Monoclinic Sr3Al2Cd4 from first principles

Sr3Al2Cd4 was derived from Sr3Al2Sn4 (C2/m; itself a constructed crystal) by replacing Sn by Cd.

The geometry is from PBEsol (420 eV cutoff) under symmetry constraints. Values from the hybrid HSE06, the machine-learned potential PET-OMat-S and r2SCAN follow a separate relaxation.

Computing times, on virtual CPUs of a shared Intel Xeon server
Method | k-points | One run
PBEsol | 8×8×4 | 99 s on 1 CPU
r2SCAN | 8×8×4 | 1.8 min on 1 CPU
HSE06 | 8×8×4 | 87 s on 12 CPUs
HISS | 8×8×4 | 86 s on 12 CPUs
PET-OMat-S | n/a | under 1 s on 1 CPU
One run is the wall time to compute the 9-atom cell from scratch, at fixed geometry with those k-points, plus any analysis of its bands, orbitals and charges, which differs between methods.

HSE06 tends to make a metal's bands too wide and its moments too large, so a GGA is often nearer to measurement. The density of states is a broadened average over interpolated bands, and can be 20% or more from the value at the Fermi level itself.

The crystal is monoclinic (C2/m). Its primitive cell in extended XYZ format, in Å:
9
Lattice="5.7799 -2.4405 -0.2205 5.7799 2.4405 -0.2205 -3.1191 0 8.7629" pbc="T T T"
Al 1.949 0 5.869
Al 6.491 0 2.453
Sr 0 0 0
Sr 3.092 0 2.647
Sr 5.348 0 5.675
Cd -0.256 0 3.597
Cd 8.697 0 4.725
Cd 0.316 0 8.069
Cd 8.124 0 0.253

Formation energy (eV/atom): PBEsol gives −0.285, HSE06 gives −0.286, PET-OMat-S gives −0.291, r2SCAN gives −0.324
Volume per atom (Å³): PBEsol gives 27.10, HSE06 gives 28.65, PET-OMat-S gives 29.03, r2SCAN gives 28.25
Bulk modulus (GPa): PBEsol gives 38, PET-OMat-S gives 32, r2SCAN gives 37
Density of states at E_F (states/eV per atom): PBEsol gives 0.52, HSE06 gives 0.40, r2SCAN gives 0.47
Shear modulus (GPa): PBEsol gives 23, PET-OMat-S gives 17, r2SCAN gives 23
Debye temperature from elasticity (K): PBEsol gives 229, PET-OMat-S gives 201, r2SCAN gives 233
Highest phonon at Γ (cm⁻¹): PBEsol gives 243, PET-OMat-S gives 227, r2SCAN gives 242

It has no band gap in PBEsol. It has none in HSE06 or HISS either.

At 0 K, PBEsol finds no imaginary vibration at the zone centre.